Relaxed crystal structures

Zr4Cu2Si5S3 (P4mm), relaxed in r2SCAN+rVV10:
{"group": "P4mm", "cell": {"a": 3.577, "c": 17.6}, "sites": [["Cu", "2c", 0.5, 0, 0], ["Si", "1a", 0, 0, 0.0886], ["Zr", "1b", 0.5, 0.5, 0.1431], ["Si", "2c", 0.5, 0, 0.266], ["Zr", "1a", 0, 0, 0.3904], ["S", "1b", 0.5, 0.5, 0.4395], ["S", "1a", 0, 0, 0.5512], ["Zr", "1b", 0.5, 0.5, 0.6002], ["Si", "2c", 0.5, 0, 0.724], ["Zr", "1a", 0, 0, 0.8449], ["S", "1b", 0.5, 0.5, 0.9005]]}

Zr2CuSi2PSe (P4/nmm), relaxed in r2SCAN:
{"group": "P4/nmm", "origin": 2, "cell": {"a": 3.583, "c": 18.362}, "sites": [["Cu", "2a", 0.75, 0.25, 0], ["P", "2c", 0.25, 0.25, 0.0874], ["Zr", "2c", 0.25, 0.25, 0.8597], ["Si", "4f", 0.75, 0.25, 0.2585], ["Zr", "2c", 0.25, 0.25, 0.3764], ["Se", "2c", 0.25, 0.25, 0.5649]]}

LiHf4Cu2Si4P2Se2Cl (I4/mmm), relaxed in r2SCAN+rVV10:
{"group": "I4/mmm", "cell": {"a": 3.53, "c": 43.14}, "sites": [["Li", "2a", 0, 0, 0], ["Cl", "2b", 0, 0, 0.5], ["Se", "4e", 0, 0, 0.0651], ["Hf", "4e", 0, 0, 0.4085], ["Si", "8g", 0, 0.5, 0.1407], ["Hf", "4e", 0, 0, 0.1904], ["P", "4e", 0, 0, 0.2878], ["Cu", "4d", 0, 0.5, 0.25]]}

NaHf4Cu2Si4P2Se2Cl (I4/mmm), relaxed in r2SCAN+rVV10:
{"group": "I4/mmm", "cell": {"a": 3.555, "c": 43.993}, "sites": [["Na", "2a", 0, 0, 0], ["Cl", "2b", 0, 0, 0.5], ["Se", "4e", 0, 0, 0.0697], ["Hf", "4e", 0, 0, 0.4046], ["Si", "8g", 0, 0.5, 0.1435], ["Hf", "4e", 0, 0, 0.192], ["P", "4e", 0, 0, 0.2868], ["Cu", "4d", 0, 0.5, 0.25]]}

NaHf4Cu2Si4As2Se2Cl (I4/mmm), relaxed in r2SCAN+rVV10:
{"group": "I4/mmm", "cell": {"a": 3.588, "c": 44.445}, "sites": [["Na", "2a", 0, 0, 0], ["Cl", "2b", 0, 0, 0.5], ["Se", "4e", 0, 0, 0.0685], ["Hf", "4e", 0, 0, 0.4065], ["Si", "8g", 0, 0.5, 0.141], ["Hf", "4e", 0, 0, 0.1887], ["As", "4e", 0, 0, 0.289], ["Cu", "4d", 0, 0.5, 0.25]]}

NaHf4Cu2Si4As2Te2Cl (I4/mmm), relaxed in r2SCAN+rVV10:
{"group": "I4/mmm", "cell": {"a": 3.642, "c": 46.294}, "sites": [["Na", "2a", 0, 0, 0], ["Cl", "2b", 0, 0, 0.5], ["Te", "4e", 0, 0, 0.0718], ["Hf", "4e", 0, 0, 0.3981], ["Si", "8g", 0, 0.5, 0.1469], ["Hf", "4e", 0, 0, 0.1926], ["As", "4e", 0, 0, 0.287], ["Cu", "4d", 0, 0.5, 0.25]]}

NaHf8Cu4Si8As4Te2Se2Cl (I4/mmm), relaxed in r2SCAN+rVV10:
{"group": "I4/mmm", "cell": {"a": 3.627, "c": 82.063}, "sites": [["Na", "2a", 0, 0, 0], ["Cl", "2b", 0, 0, 0.5], ["Te", "4e", 0, 0, 0.0405], ["Hf", "4e", 0, 0, 0.4424], ["Si", "8g", 0, 0.5, 0.083], ["Hf", "4e", 0, 0, 0.1088], ["As", "4e", 0, 0, 0.3796], ["Cu", "8g", 0, 0.5, 0.1414], ["As", "4e", 0, 0, 0.1623], ["Hf", "4e", 0, 0, 0.326], ["Si", "8g", 0, 0.5, 0.1997], ["Hf", "4e", 0, 0, 0.2254], ["Se", "4e", 0, 0, 0.2623]]}

NaHf8Cu4Si8P4Te2Se2Cl (I4/mmm), relaxed in r2SCAN+rVV10:
{"group": "I4/mmm", "cell": {"a": 3.586, "c": 81.449}, "sites": [["Na", "2a", 0, 0, 0], ["Cl", "2b", 0, 0, 0.5], ["Te", "4e", 0, 0, 0.041], ["Hf", "4e", 0, 0, 0.4415], ["Si", "8g", 0, 0.5, 0.0842], ["Hf", "4e", 0, 0, 0.1104], ["P", "4e", 0, 0, 0.3784], ["Cu", "8g", 0, 0.5, 0.1414], ["P", "4e", 0, 0, 0.1611], ["Hf", "4e", 0, 0, 0.3275], ["Si", "8g", 0, 0.5, 0.1985], ["Hf", "4e", 0, 0, 0.2244], ["Se", "4e", 0, 0, 0.2629]]}

NaHf8Cu4Si8As4Te2Se2Cl (P4/nmm), relaxed in r2SCAN+rVV10:
{"group": "P4/nmm", "origin": 2, "cell": {"a": 3.628, "c": 81.287}, "sites": [["Na", "2c", 0.25, 0.25, 0.0161], ["Cl", "2c", 0.25, 0.25, 0.9814], ["Te", "2c", 0.25, 0.25, 0.0581], ["Hf", "2c", 0.25, 0.25, 0.9247], ["Si", "4f", 0.75, 0.25, 0.101], ["Hf", "2c", 0.25, 0.25, 0.127], ["As", "2c", 0.25, 0.25, 0.8612], ["Cu", "4f", 0.75, 0.25, 0.1599], ["As", "2c", 0.25, 0.25, 0.181], ["Hf", "2c", 0.25, 0.25, 0.8072], ["Si", "4f", 0.75, 0.25, 0.2187], ["Hf", "2c", 0.25, 0.25, 0.2447], ["Se", "2c", 0.25, 0.25, 0.7429], ["Se", "2c", 0.25, 0.25, 0.2819], ["Hf", "2c", 0.25, 0.25, 0.7058], ["Si", "4f", 0.75, 0.25, 0.3202], ["Hf", "2c", 0.25, 0.25, 0.3461], ["As", "2c", 0.25, 0.25, 0.642], ["Cu", "4f", 0.75, 0.25, 0.3791], ["As", "2c", 0.25, 0.25, 0.4002], ["Hf", "2c", 0.25, 0.25, 0.588], ["Si", "4f", 0.75, 0.25, 0.438], ["Hf", "2c", 0.25, 0.25, 0.4636], ["Te", "2c", 0.25, 0.25, 0.5192]]}

NaHf8Cu4Si8As4Te2Se2Cl (I4/mmm), relaxed in r2SCAN+rVV10:
{"group": "I4/mmm", "cell": {"a": 3.608, "c": 83.68}, "sites": [["Na", "2a", 0, 0, 0], ["Cl", "2b", 0, 0, 0.5], ["Se", "4e", 0, 0, 0.0362], ["Hf", "4e", 0, 0, 0.4506], ["Si", "8g", 0, 0.5, 0.0745], ["Hf", "4e", 0, 0, 0.0998], ["As", "4e", 0, 0, 0.3885], ["Cu", "8g", 0, 0.5, 0.132], ["As", "4e", 0, 0, 0.1527], ["Hf", "4e", 0, 0, 0.3358], ["Si", "8g", 0, 0.5, 0.1895], ["Hf", "4e", 0, 0, 0.2145], ["Te", "4e", 0, 0, 0.2687]]}
